Relaxed structures from a DFT study of interstitial H in amorphous In-Zn oxide (In:Zn = 1:2)

They can include metastable forms and reference structures, such as a clean host or a free molecule. Learned potentials proposed many of the starting structures, and made any amorphous part.

A periodic cell (HIn24O84Zn48, charge +1), relaxed in r2SCAN:
157
Lattice="12.5277 0 0 0 12.5277 0 0 0 12.5277" pbc="T T T"
In 5.314 1.014 0.232
Zn 10.297 2.515 0.163
O 10.776 11.825 0.232
O 1.95 6.66 0.303
O 5.575 3.248 0.517
O 9.166 6.611 0.528
Zn 4.628 7.768 0.47
O 6.607 8.468 0.524
O 1.311 12.358 0.729
O 7.371 1.098 0.801
O 11.496 9.093 0.892
O 9.01 3.826 0.976
O 8.059 10.861 1.13
In 2.866 2.795 1.208
Zn 12.118 0.262 1.384
Zn 5.132 5.098 1.384
In 0.973 9.585 1.689
O 11.1 1.831 1.822
In 7.22 3.122 1.844
O 3.058 10.397 1.849
Zn 10.361 10.514 1.813
O 0.047 5.203 1.919
O 4.009 1.095 2.006
Zn 12.369 3.304 2.109
Zn 8.781 5.62 2.167
Zn 7.613 9.13 2.166
O 3.515 4.499 2.288
In 2.171 6.236 2.345
O 4.209 7.327 2.309
Zn 2.506 12.305 2.258
O 6.813 5.338 2.365
In 7.904 0.036 2.528
O 1.358 2.146 2.467
O 12.23 11.037 2.565
O 1.776 8.279 3.085
O 9.345 9.41 3.079
Zn 3.697 9.033 3.174
O 8.37 2.1 3.334
O 6.083 12.139 3.265
Zn 5.763 6.728 3.408
O 9.731 12.213 3.421
O 6.59 8.444 3.626
O 5.87 2.986 3.73
O 9.815 5.89 3.724
Zn 10.188 7.901 3.839
In 4.81 1.192 3.94
In 10.377 1.729 3.971
In 11.963 5.459 4.023
Zn 4.231 4.116 4.083
O 11.908 3.258 4.156
O 1.863 12.381 4.184
O 1.595 5.579 4.267
In 1.156 1.938 4.541
In 12.368 11.378 4.534
O 11.873 7.514 4.559
Zn 9.247 10.742 4.597
Zn 5.814 10.89 4.679
O 3.304 2.547 4.914
Zn 1.102 8.087 4.881
O 4.231 9.74 4.911
O 4.6 5.859 4.966
In 7.583 2.985 5.087
O 11.784 0.677 5.29
Zn 7.472 8.683 5.281
O 7.507 5.005 5.609
O 9.2 7.954 5.618
O 1.114 10.037 5.58
O 7.556 10.69 5.617
O 4.708 12.421 5.565
O 9.607 2.717 5.839
Zn 2.656 5.778 5.828
O 10.78 10.544 5.791
In 2.918 11.372 5.751
In 9.324 5.898 5.973
O 11.289 5.264 6.139
Zn 11.501 3.348 6.439
O 0.862 2.637 6.53
In 5.951 6.029 6.53
H 0.699 9.998 6.454
O 6.854 1.829 6.614
O 1.586 7.272 6.614
O 6.42 8.06 6.803
Zn 4.696 8.956 6.767
Zn 10.217 8.985 6.878
Zn 10.978 12.157 6.93
In 2.921 2.645 7.013
Zn 12.381 6.541 7.126
Zn 5.429 0.588 7.188
O 2.333 0.41 7.319
O 2.981 4.734 7.424
O 3.276 10.067 7.434
Zn 9.211 2.027 7.675
In 7.835 11.324 7.653
O 9.383 0.108 7.823
Zn 6.304 3.087 8.027
O 0.077 11.603 7.998
O 4.588 2.104 8.136
O 8.829 6.449 8.074
Zn 2.385 8.138 8.124
O 11.492 8.15 8.086
O 8.836 9.602 8.214
In 0.51 1.302 8.282
O 11.204 2.416 8.283
O 6.052 5.004 8.283
O 4.247 7.49 8.255
O 5.939 11.649 8.344
Zn 7.674 8.018 8.426
In 2.159 11.243 8.716
O 12.237 5.34 8.75
Zn 1.542 4.839 8.92
Zn 4.16 5.523 8.876
Zn 12.105 9.844 8.882
O 8.033 2.943 8.978
Zn 8.079 4.963 9.159
O 1.821 2.829 9.277
O 1.419 9.282 9.373
In 10.766 6.779 9.582
Zn 11.213 3.771 9.665
O 2.393 6.319 9.947
Zn 4.809 8.177 9.948
In 3.805 2.183 10.073
O 6.695 8.444 10.141
Zn 9.313 9.932 10.117
Zn 5.237 12.051 10.067
O 3.212 12.294 10.11
O 9.846 5.004 10.175
O 4.236 4.188 10.328
O 11.095 10.74 10.259
Zn 7.8 1.698 10.448
O 0.34 0.858 10.476
Zn 11.058 0.169 10.734
O 5.905 1.33 10.667
O 9.51 8.105 10.805
O 8.045 11.266 10.774
O 7.405 5.3 11.033
Zn 0.811 2.713 11.108
In 1.582 7.93 11.151
O 9.528 1.334 11.256
O 12.123 6.913 11.321
Zn 5.79 4.414 11.413
O 3.808 8.712 11.476
Zn 1.953 0.183 11.556
O 11.669 3.575 11.649
Zn 3.051 5.351 11.619
In 7.672 7.269 11.641
Zn 9.197 4.867 11.935
Zn 11.938 10.348 11.942
O 3.338 1.615 12.013
In 6.753 10.251 12
O 5.051 11.439 12.015
O 1.325 9.812 12.132
O 4.848 6.008 12.239
O 1.793 3.927 12.27
Zn 8.856 12.274 12.306
Zn 3.36 10.382 12.426
Zn 0.238 5.327 12.458
Zn 10.699 7.653 12.491

A periodic cell (HIn24O84Zn48, charge +1), relaxed in HSE06:
157
Lattice="12.5277 0 0 0 12.5277 0 0 0 12.5277" pbc="T T T"
In 5.325 1.048 0.233
Zn 10.306 2.549 0.16
O 10.784 11.859 0.225
O 1.926 6.653 0.299
O 5.596 3.266 0.496
O 9.135 6.642 0.516
Zn 4.643 7.815 0.477
O 6.643 8.499 0.513
O 1.312 12.426 0.749
O 7.375 1.104 0.819
O 8.994 3.848 0.941
O 11.463 9.113 0.904
In 2.854 2.786 1.193
O 8.121 10.882 1.219
Zn 12.11 0.272 1.392
Zn 5.117 5.091 1.4
In 0.968 9.636 1.653
O 3.042 10.403 1.747
O 11.103 1.855 1.827
In 7.229 3.138 1.838
Zn 10.35 10.533 1.832
O 0.052 5.205 1.941
O 4.015 1.125 1.988
Zn 12.384 3.305 2.145
Zn 8.781 5.635 2.157
Zn 7.671 9.097 2.194
Zn 2.534 12.29 2.24
O 3.499 4.491 2.283
In 2.174 6.252 2.333
O 4.182 7.348 2.31
O 6.808 5.334 2.366
O 1.384 2.175 2.495
In 7.891 0.069 2.558
O 12.229 11.049 2.578
O 1.719 8.302 3.045
Zn 3.647 9.078 3.124
O 9.388 9.394 3.118
O 8.393 2.124 3.314
O 6.077 12.162 3.279
Zn 5.737 6.746 3.391
O 9.708 12.231 3.441
O 6.608 8.427 3.616
O 5.883 2.962 3.708
O 9.862 5.912 3.69
In 4.802 1.198 3.939
Zn 10.24 7.903 3.898
In 10.393 1.714 3.97
In 11.977 5.448 4.041
Zn 4.245 4.093 4.064
O 11.931 3.24 4.183
O 1.891 12.368 4.202
O 1.596 5.645 4.256
In 1.176 1.909 4.545
In 12.388 11.357 4.543
Zn 9.252 10.747 4.608
Zn 5.788 10.896 4.677
O 11.869 7.467 4.755
O 3.315 2.543 4.939
Zn 1.127 8.064 4.869
O 4.21 9.736 4.875
O 4.615 5.828 4.962
In 7.601 2.938 5.075
O 11.808 0.655 5.266
Zn 7.45 8.688 5.287
O 7.566 4.959 5.538
O 9.171 7.937 5.622
O 1.129 10.024 5.571
O 7.538 10.691 5.611
O 4.684 12.435 5.56
O 9.612 2.642 5.83
Zn 2.676 5.784 5.821
O 10.79 10.532 5.788
In 2.929 11.359 5.772
In 9.341 5.89 5.951
O 11.267 5.198 6.13
Zn 11.522 3.294 6.427
H 0.731 9.95 6.446
O 0.894 2.563 6.541
In 6.038 5.984 6.451
O 6.787 1.812 6.556
O 1.598 7.247 6.627
O 6.364 8.014 6.758
Zn 4.601 8.87 6.756
Zn 10.177 8.983 6.878
Zn 10.992 12.133 6.933
In 2.931 2.635 7.03
Zn 12.319 6.584 7.036
Zn 5.377 0.577 7.206
O 2.967 4.719 7.419
O 3.333 10.126 7.421
O 2.391 0.388 7.477
In 7.808 11.331 7.632
Zn 9.266 2 7.687
O 9.376 0.079 7.8
Zn 6.329 3.052 7.982
O 8.78 6.416 8.011
O 0.094 11.594 7.999
O 11.445 8.144 8.086
O 4.578 2.121 8.177
O 6.063 4.963 8.192
O 8.782 9.607 8.195
In 0.553 1.269 8.307
O 11.247 2.391 8.289
O 4.234 7.487 8.289
Zn 2.305 7.863 8.299
Zn 7.643 7.992 8.377
O 5.974 11.726 8.409
O 12.229 5.361 8.716
In 2.164 11.134 8.746
Zn 4.218 5.529 8.786
O 8.047 2.924 8.945
Zn 1.529 4.849 8.891
Zn 12.09 9.837 8.881
Zn 8.088 4.953 9.132
O 1.853 2.849 9.302
O 1.373 9.206 9.361
Zn 11.223 3.792 9.639
In 10.8 6.778 9.593
O 2.314 6.381 9.916
Zn 4.812 8.217 9.966
In 3.864 2.353 10.107
O 6.698 8.398 10.084
Zn 9.278 9.934 10.091
Zn 5.193 12.057 10.123
O 9.851 5.018 10.154
O 11.063 10.752 10.236
O 4.265 4.325 10.322
Zn 7.792 1.704 10.429
O 3.168 11.77 10.394
O 0.337 0.878 10.47
Zn 11.047 0.178 10.716
O 5.88 1.371 10.667
O 9.528 8.11 10.782
O 8.065 11.256 10.852
O 7.411 5.357 10.99
Zn 0.824 2.743 11.098
O 9.526 1.363 11.247
In 1.534 7.949 11.192
O 12.103 6.909 11.345
Zn 5.811 4.501 11.447
Zn 1.903 0.211 11.541
O 3.786 8.713 11.486
O 11.689 3.598 11.639
Zn 3.051 5.424 11.605
In 7.684 7.323 11.598
O 3.339 1.605 11.942
Zn 9.172 4.917 11.914
Zn 11.866 10.346 11.932
O 1.246 9.822 12.109
In 6.8 10.337 12.144
O 5.14 11.503 12.096
Zn 3.319 10.478 12.236
O 1.839 3.933 12.261
O 4.842 6.04 12.285
Zn 8.881 12.323 12.33
Zn 0.239 5.316 12.474
Zn 10.682 7.67 12.495

A periodic cell (HIn24O84Zn48, charge +1), relaxed in r2SCAN:
157
Lattice="12.5277 0 0 0 12.5277 0 0 0 12.5277" pbc="T T T"
In 5.31 1.058 0.181
Zn 10.281 2.525 0.17
O 1.947 6.67 0.309
O 10.783 11.846 0.256
O 5.619 3.271 0.49
Zn 4.581 7.773 0.485
O 6.607 8.462 0.547
O 9.13 6.655 0.579
O 1.334 12.344 0.686
O 7.345 1.07 0.829
O 11.446 9.135 0.925
O 8.989 3.837 1.012
In 2.835 2.789 1.191
O 8.013 10.859 1.202
Zn 12.168 0.29 1.391
Zn 5.146 5.093 1.379
In 0.921 9.565 1.687
O 11.087 1.824 1.817
O 3.015 10.335 1.836
O 4.039 1.112 1.906
In 7.201 3.097 1.875
O 0.02 5.212 1.933
Zn 10.377 10.604 1.877
Zn 12.342 3.312 2.126
Zn 7.778 9.01 2.083
Zn 8.776 5.604 2.2
Zn 2.556 12.263 2.17
O 3.526 4.482 2.267
In 2.125 6.182 2.345
O 4.18 7.334 2.328
O 1.324 2.131 2.446
O 6.792 5.348 2.43
In 7.783 0.017 2.585
O 12.29 11.099 2.605
O 1.648 8.193 3.069
O 9.405 9.364 3.096
Zn 3.499 8.963 3.196
O 8.348 2.042 3.343
Zn 5.723 6.765 3.406
O 5.964 12.064 3.368
O 9.668 12.159 3.393
O 6.634 8.511 3.61
O 9.837 5.886 3.741
O 5.828 2.861 3.75
In 4.552 1.136 3.932
In 10.386 1.668 3.945
Zn 10.251 7.876 3.895
Zn 5.87 10.306 4.041
O 2.468 0.101 4.111
Zn 4.261 4.117 4.065
In 11.986 5.434 4.074
O 11.894 3.227 4.158
O 1.605 5.444 4.254
In 1.173 1.904 4.531
Zn 9.161 10.72 4.595
In 12.269 11.177 4.626
O 11.888 7.476 4.737
O 4.609 5.871 4.944
O 4.24 9.666 4.867
O 3.291 2.637 4.951
Zn 1.062 8.274 4.962
In 7.546 2.883 5.106
O 11.883 0.599 5.173
Zn 7.514 8.65 5.346
O 1.249 10.134 5.428
H 5.655 12.009 5.444
O 7.504 4.908 5.648
O 9.213 7.909 5.637
O 7.445 10.664 5.552
In 2.955 11.297 5.684
O 4.845 12.469 5.728
O 9.604 2.613 5.813
Zn 2.625 5.792 5.808
O 10.649 10.542 5.846
In 9.308 5.846 5.985
O 11.264 5.214 6.163
Zn 11.464 3.3 6.427
O 0.822 2.605 6.526
In 5.94 5.971 6.52
O 1.585 7.273 6.598
O 6.927 1.811 6.746
O 6.416 7.999 6.792
Zn 4.727 8.935 6.769
Zn 10.187 8.953 6.928
In 2.878 2.686 7.021
Zn 10.98 12.171 6.952
Zn 12.341 6.585 7.073
O 2.38 0.426 7.252
Zn 5.452 0.665 7.425
O 2.96 4.77 7.425
O 3.356 10.087 7.421
In 7.812 11.299 7.579
Zn 9.153 2.005 7.679
O 9.352 0.086 7.801
Zn 2.366 8.234 8.044
O 4.576 2.214 8.141
Zn 6.329 3.154 8.076
O 8.825 6.442 8.076
O 11.491 8.177 8.114
O 0.039 11.726 8.05
O 8.778 9.586 8.22
In 0.492 1.338 8.304
O 11.163 2.427 8.298
O 6.04 5.053 8.322
O 4.211 7.519 8.258
Zn 7.643 7.982 8.448
O 5.965 11.631 8.399
In 2.155 11.281 8.614
O 12.212 5.378 8.744
Zn 1.513 4.891 8.904
Zn 4.125 5.569 8.882
Zn 12.123 9.899 8.85
O 8.052 2.976 9.026
Zn 8.111 4.982 9.193
O 1.797 2.862 9.266
O 1.431 9.34 9.344
In 10.782 6.812 9.604
Zn 11.186 3.801 9.658
Zn 4.779 8.196 9.946
O 2.377 6.322 9.972
In 3.775 2.229 10.061
O 6.667 8.425 10.138
Zn 9.279 9.95 10.116
Zn 5.198 12.022 10.096
O 3.193 12.313 10.055
O 9.856 5.052 10.223
O 11.072 10.749 10.248
O 4.222 4.224 10.335
O 0.315 0.903 10.501
Zn 7.798 1.693 10.459
O 5.897 1.328 10.633
Zn 11.044 0.176 10.74
O 9.494 8.123 10.822
O 8.037 11.257 10.857
Zn 0.781 2.741 11.121
O 7.415 5.31 11.054
In 1.572 7.938 11.132
O 9.512 1.332 11.28
Zn 5.787 4.446 11.395
O 12.108 6.947 11.354
Zn 1.944 0.194 11.504
O 3.792 8.718 11.484
Zn 3.042 5.367 11.636
In 7.655 7.282 11.637
O 11.64 3.604 11.664
Zn 11.896 10.353 11.939
O 3.312 1.641 11.974
Zn 9.194 4.893 11.978
O 5.004 11.444 12.03
O 1.279 9.797 12.125
In 6.718 10.277 12.068
O 1.769 3.946 12.277
O 4.853 6.027 12.255
Zn 3.297 10.381 12.406
Zn 8.856 12.281 12.365
Zn 0.216 5.346 12.466
Zn 10.67 7.684 12.514

A periodic cell (HIn24O84Zn48, charge +1), relaxed in HSE06:
157
Lattice="12.5277 0 0 0 12.5277 0 0 0 12.5277" pbc="T T T"
In 5.338 1.095 0.17
Zn 10.289 2.566 0.159
O 10.789 11.889 0.243
O 1.949 6.654 0.29
O 5.629 3.298 0.469
Zn 4.605 7.834 0.483
O 6.653 8.506 0.541
O 9.097 6.677 0.561
O 1.323 12.395 0.718
O 7.356 1.081 0.852
O 11.38 9.152 0.947
O 8.967 3.862 0.978
In 2.862 2.801 1.142
O 8.094 10.886 1.297
Zn 12.158 0.28 1.444
Zn 5.133 5.128 1.386
In 0.888 9.633 1.681
O 2.995 10.335 1.712
O 11.104 1.86 1.796
O 4.061 1.156 1.867
In 7.198 3.125 1.873
O 0.035 5.244 1.922
Zn 10.348 10.618 1.92
Zn 12.367 3.338 2.127
Zn 7.823 9.001 2.126
Zn 2.618 12.253 2.126
Zn 8.777 5.613 2.185
O 3.525 4.486 2.251
In 2.12 6.196 2.327
O 4.17 7.329 2.304
O 1.379 2.21 2.423
O 6.787 5.353 2.429
In 7.791 0.063 2.62
O 12.237 11.084 2.651
O 1.603 8.214 3.027
Zn 3.46 8.984 3.086
O 9.414 9.386 3.186
O 8.38 2.087 3.314
Zn 5.704 6.793 3.398
O 5.981 12.075 3.382
O 9.644 12.195 3.458
O 6.638 8.519 3.604
O 5.847 2.831 3.729
O 9.867 5.926 3.708
In 4.562 1.131 3.914
In 10.426 1.7 3.904
Zn 10.278 7.89 3.94
Zn 4.279 4.092 4.034
O 2.574 0.097 4.085
O 11.903 3.3 4.138
In 11.999 5.453 4.065
Zn 5.859 10.311 4.054
O 1.61 5.493 4.231
In 1.225 1.937 4.471
Zn 9.145 10.765 4.66
In 12.208 11.247 4.691
O 11.891 7.462 4.844
O 4.217 9.605 4.78
O 12.05 0.709 4.859
O 4.634 5.84 4.929
O 3.313 2.634 4.973
Zn 1.071 8.296 4.959
In 7.573 2.806 5.101
Zn 7.491 8.657 5.352
O 1.22 10.173 5.366
H 5.658 12.042 5.467
O 7.576 4.839 5.572
O 9.182 7.891 5.644
O 7.41 10.665 5.589
In 2.993 11.204 5.574
O 4.822 12.462 5.718
O 9.629 2.52 5.805
Zn 2.641 5.803 5.783
O 10.626 10.588 5.937
In 9.331 5.829 5.951
O 11.252 5.168 6.147
Zn 11.506 3.252 6.375
In 6.043 5.915 6.42
O 0.857 2.543 6.507
O 1.593 7.262 6.6
O 6.856 1.738 6.681
O 6.36 7.947 6.739
Zn 4.62 8.832 6.781
Zn 10.134 8.918 6.948
In 2.872 2.697 7.036
Zn 12.299 6.605 7.001
O 3.451 10.204 7.337
Zn 5.322 0.655 7.443
O 2.945 4.777 7.415
Zn 10.834 11.831 7.444
O 2.427 0.489 7.585
In 7.68 11.281 7.615
Zn 9.248 1.964 7.676
O 9.22 0.045 7.962
Zn 6.376 3.096 8.002
O 8.784 6.403 8.004
O 11.45 8.155 8.122
O 0.086 11.658 8.062
O 4.569 2.268 8.169
O 6.067 4.994 8.208
O 8.715 9.594 8.206
In 0.54 1.299 8.309
O 11.214 2.383 8.288
O 4.215 7.513 8.297
Zn 2.274 7.831 8.289
Zn 7.612 7.937 8.397
O 5.902 11.695 8.485
In 2.212 11.153 8.634
O 12.205 5.388 8.717
Zn 4.214 5.554 8.768
Zn 1.503 4.894 8.891
Zn 12.17 9.806 8.923
O 8.083 2.95 8.964
Zn 8.123 4.96 9.156
O 1.814 2.915 9.295
O 1.445 9.238 9.342
Zn 11.198 3.799 9.622
In 10.81 6.789 9.621
O 2.291 6.414 9.913
Zn 4.785 8.226 9.98
In 3.817 2.416 10.08
O 6.671 8.365 10.074
Zn 9.24 9.941 10.104
O 9.861 5.04 10.194
O 11.043 10.755 10.208
Zn 5.118 12.028 10.187
O 4.258 4.375 10.322
Zn 7.798 1.677 10.398
O 3.119 11.7 10.397
O 0.31 0.925 10.484
O 5.874 1.369 10.622
Zn 11.05 0.192 10.782
O 9.511 8.116 10.794
O 8.059 11.241 10.932
O 7.427 5.366 10.997
Zn 0.798 2.772 11.101
In 1.531 7.962 11.201
O 9.506 1.368 11.27
Zn 5.818 4.524 11.427
O 12.091 6.943 11.375
Zn 1.873 0.222 11.495
O 3.764 8.721 11.495
O 11.668 3.627 11.649
Zn 3.062 5.456 11.602
In 7.661 7.334 11.601
O 3.315 1.614 11.875
Zn 9.163 4.935 11.95
Zn 11.8 10.345 11.945
O 1.168 9.8 12.123
O 5.099 11.515 12.137
O 1.838 3.961 12.235
In 6.769 10.377 12.228
Zn 3.231 10.479 12.198
O 4.878 6.079 12.27
Zn 8.872 12.345 12.385
Zn 0.227 5.331 12.459
Zn 10.655 7.689 12.52

A periodic cell (HIn24O84Zn48, charge -1), relaxed in r2SCAN:
157
Lattice="12.5277 0 0 0 12.5277 0 0 0 12.5277" pbc="T T T"
In 5.321 1.02 0.22
Zn 10.326 2.591 0.169
O 10.773 11.83 0.235
O 1.922 6.665 0.308
O 5.535 3.274 0.502
O 9.134 6.669 0.511
Zn 4.66 7.863 0.462
O 6.572 8.574 0.513
O 7.371 1.161 0.839
O 1.26 12.328 0.789
O 11.436 9.074 0.875
O 9.002 3.879 0.967
In 2.901 2.799 1.201
O 8.134 10.989 1.247
Zn 12.073 0.239 1.447
Zn 5.115 5.161 1.394
In 0.955 9.635 1.657
O 3.063 10.38 1.739
O 11.085 1.842 1.842
In 7.2 3.17 1.841
Zn 10.302 10.489 1.791
O 0.022 5.205 1.915
O 4.023 1.099 1.99
Zn 12.369 3.306 2.12
Zn 8.789 5.662 2.149
Zn 7.608 9.135 2.149
Zn 2.536 12.274 2.242
O 3.521 4.517 2.283
O 4.198 7.338 2.297
O 6.811 5.353 2.363
In 2.162 6.262 2.351
O 1.379 2.199 2.463
In 7.877 0.118 2.6
O 12.156 11.01 2.61
O 1.73 8.294 3.066
Zn 3.648 9.055 3.132
O 9.323 9.404 3.114
O 8.389 2.174 3.335
O 6.065 12.163 3.327
Zn 5.736 6.744 3.422
O 9.681 12.271 3.514
O 6.614 8.424 3.617
O 5.844 2.964 3.706
O 9.836 5.912 3.706
Zn 10.222 7.925 3.876
In 4.755 1.18 3.976
In 10.386 1.73 4.016
In 11.992 5.463 4.02
Zn 4.213 4.111 4.073
O 11.917 3.244 4.182
O 1.617 5.47 4.231
O 1.928 12.429 4.152
In 1.161 1.912 4.53
O 11.902 7.503 4.602
Zn 9.219 10.761 4.62
In 12.409 11.298 4.605
Zn 5.792 10.882 4.712
O 3.305 2.553 4.942
Zn 1.058 8.303 4.93
O 4.25 9.678 4.889
O 4.602 5.851 4.96
In 7.554 2.964 5.092
O 11.812 0.644 5.287
Zn 7.485 8.671 5.27
O 7.497 4.996 5.534
O 9.203 7.935 5.642
O 1.161 10.091 5.613
O 4.624 12.369 5.582
O 7.524 10.669 5.659
In 2.867 11.26 5.745
Zn 2.648 5.784 5.793
O 10.724 10.536 5.819
O 9.589 2.728 5.873
In 9.321 5.863 5.937
O 11.292 5.245 6.111
O 6.712 1.788 6.531
O 0.874 2.582 6.545
Zn 11.535 3.35 6.467
In 5.965 5.987 6.523
O 1.596 7.251 6.558
Zn 4.719 8.903 6.749
O 6.44 8.009 6.781
Zn 10.188 8.997 6.906
Zn 10.985 12.143 6.939
In 2.912 2.65 7.039
Zn 12.371 6.577 7.044
Zn 5.317 0.536 7.21
O 2.977 4.736 7.408
O 2.371 0.367 7.468
O 3.346 10.02 7.485
Zn 9.261 2.027 7.708
In 7.797 11.32 7.702
O 9.35 0.105 7.771
Zn 6.303 3 8.018
O 8.809 6.334 8.022
Zn 2.375 8.169 8.037
O 11.463 8.101 8.05
O 0.01 11.671 8.11
O 4.553 2.091 8.17
O 4.231 7.45 8.22
In 0.536 1.273 8.322
O 11.229 2.388 8.289
O 6.065 4.924 8.25
O 8.806 9.606 8.286
Zn 7.715 7.937 8.406
O 5.898 11.654 8.386
O 12.23 5.27 8.676
In 2.109 11.149 8.721
Zn 4.163 5.538 8.847
Zn 12.051 9.823 8.825
Zn 1.541 4.858 8.913
O 7.988 2.794 8.999
Zn 8.057 4.87 9.163
O 1.852 2.845 9.298
O 1.341 9.205 9.321
In 10.789 6.65 9.511
Zn 11.232 3.684 9.718
Zn 4.79 8.183 9.919
O 2.38 6.302 9.952
O 6.672 8.376 10.026
In 3.855 2.307 10.127
Zn 5.156 12.01 10.122
O 9.827 4.88 10.15
Zn 9.257 9.902 10.195
O 11.031 10.717 10.239
Zn 7.806 1.307 10.295
O 4.281 4.282 10.34
O 3.139 11.731 10.402
O 0.354 0.879 10.514
O 5.777 1.335 10.649
O 9.558 7.92 10.635
Zn 11.065 0.155 10.738
O 7.942 11.821 10.687
O 7.404 5.391 11.002
Zn 0.873 2.72 11.137
In 1.559 7.924 11.123
O 9.648 1.43 11.249
O 12.133 6.862 11.283
Zn 5.827 4.488 11.45
O 3.753 8.682 11.43
Zn 1.879 0.142 11.59
Zn 3.075 5.417 11.637
In 7.675 7.391 11.611
O 11.747 3.615 11.678
H 8.616 9.616 11.745
Zn 9.14 4.921 11.912
Zn 11.871 10.318 11.92
O 3.279 1.556 11.971
In 6.956 10.434 12.031
O 1.243 9.794 12.094
O 5.166 11.445 12.095
Zn 3.344 10.443 12.227
O 1.87 3.942 12.27
O 4.863 6.073 12.26
Zn 10.694 7.646 12.388
Zn 8.909 12.467 12.383
Zn 0.261 5.329 12.459

A periodic cell (HIn24O84Zn48, charge -1), relaxed in HSE06:
157
Lattice="12.5277 0 0 0 12.5277 0 0 0 12.5277" pbc="T T T"
In 5.32 1.04 0.212
Zn 10.334 2.601 0.163
O 10.777 11.825 0.249
O 1.912 6.658 0.323
O 5.576 3.276 0.487
O 9.125 6.681 0.506
Zn 4.676 7.841 0.473
O 6.576 8.574 0.505
O 7.358 1.154 0.849
O 1.277 12.363 0.775
O 8.994 3.881 0.942
O 11.441 9.075 0.892
In 2.882 2.786 1.208
O 8.122 10.99 1.265
Zn 12.084 0.238 1.439
Zn 5.117 5.114 1.397
In 0.954 9.623 1.661
O 3.046 10.379 1.744
O 11.094 1.845 1.84
In 7.216 3.161 1.833
Zn 10.318 10.495 1.811
O 0.016 5.198 1.933
O 4.026 1.109 1.982
Zn 12.376 3.301 2.147
Zn 8.788 5.654 2.141
Zn 7.62 9.128 2.152
Zn 2.533 12.274 2.24
O 3.516 4.495 2.285
O 4.187 7.336 2.311
O 6.81 5.332 2.365
In 2.172 6.255 2.353
O 1.386 2.197 2.485
In 7.865 0.121 2.6
O 12.184 11.012 2.615
O 1.713 8.283 3.057
Zn 3.63 9.054 3.135
O 9.34 9.4 3.117
O 8.396 2.174 3.323
O 6.067 12.182 3.34
Zn 5.734 6.738 3.408
O 9.662 12.275 3.507
O 6.63 8.404 3.609
O 5.854 2.942 3.704
O 9.852 5.916 3.691
Zn 10.229 7.915 3.888
In 4.747 1.182 3.969
In 10.389 1.718 4.002
In 11.997 5.461 4.027
Zn 4.23 4.096 4.071
O 11.92 3.232 4.194
O 1.617 5.495 4.228
O 1.94 12.433 4.161
In 1.169 1.897 4.538
Zn 9.23 10.759 4.616
In 12.419 11.299 4.604
O 11.895 7.482 4.659
Zn 5.785 10.897 4.715
Zn 1.056 8.294 4.931
O 4.251 9.681 4.888
O 3.309 2.55 4.953
O 4.619 5.828 4.971
In 7.566 2.937 5.081
O 11.815 0.633 5.263
Zn 7.472 8.667 5.273
O 7.538 4.962 5.511
O 9.193 7.929 5.639
O 1.176 10.096 5.577
O 7.522 10.662 5.649
O 4.609 12.379 5.574
In 2.87 11.257 5.747
Zn 2.655 5.795 5.794
O 10.734 10.532 5.815
O 9.59 2.677 5.855
In 9.331 5.867 5.926
O 11.28 5.223 6.107
Zn 11.532 3.321 6.44
O 6.705 1.799 6.522
O 0.884 2.554 6.543
In 6.023 5.956 6.486
O 1.594 7.251 6.568
Zn 4.683 8.869 6.742
O 6.412 7.979 6.76
Zn 10.171 8.994 6.906
Zn 10.99 12.135 6.936
In 2.909 2.655 7.039
Zn 12.343 6.594 7.02
Zn 5.307 0.547 7.202
O 2.954 4.73 7.407
O 2.37 0.363 7.493
O 3.332 10.03 7.477
Zn 9.266 2.01 7.704
In 7.791 11.317 7.675
O 9.342 0.088 7.757
Zn 6.305 2.991 8.02
O 8.762 6.325 7.981
O 11.448 8.111 8.06
Zn 2.354 8.16 8.063
O 0.013 11.681 8.119
O 4.538 2.097 8.172
O 6.046 4.915 8.21
O 4.21 7.469 8.246
In 0.549 1.277 8.331
O 11.241 2.384 8.284
O 8.781 9.611 8.274
Zn 7.694 7.934 8.389
O 5.921 11.686 8.385
O 12.226 5.3 8.676
In 2.116 11.149 8.723
Zn 4.169 5.54 8.811
Zn 12.058 9.831 8.844
Zn 1.536 4.875 8.908
O 7.996 2.793 8.994
Zn 8.064 4.88 9.155
O 1.852 2.853 9.305
O 1.342 9.217 9.342
In 10.823 6.673 9.541
Zn 11.226 3.713 9.691
Zn 4.79 8.194 9.937
O 2.361 6.312 9.969
O 6.67 8.367 10.017
In 3.86 2.338 10.125
O 9.831 4.917 10.141
Zn 5.161 12.026 10.124
Zn 9.241 9.924 10.182
Zn 7.807 1.311 10.309
O 4.288 4.302 10.325
O 11.027 10.72 10.252
O 3.139 11.713 10.407
O 0.356 0.888 10.51
O 5.774 1.35 10.648
O 9.576 7.941 10.633
Zn 11.071 0.159 10.735
O 7.937 11.811 10.717
O 7.4 5.431 10.984
Zn 0.869 2.734 11.132
In 1.565 7.923 11.147
O 9.647 1.419 11.262
O 12.136 6.875 11.305
Zn 5.829 4.517 11.441
O 3.753 8.676 11.455
Zn 1.893 0.164 11.573
Zn 3.067 5.415 11.634
In 7.697 7.426 11.593
O 11.746 3.625 11.659
H 8.578 9.595 11.754
Zn 9.121 4.949 11.9
Zn 11.867 10.317 11.934
O 3.293 1.58 11.959
O 1.234 9.78 12.112
In 6.948 10.45 12.069
O 5.171 11.463 12.1
Zn 3.348 10.44 12.231
O 1.872 3.933 12.286
O 4.843 6.051 12.286
Zn 10.691 7.656 12.404
Zn 8.918 12.452 12.389
Zn 0.265 5.328 12.477
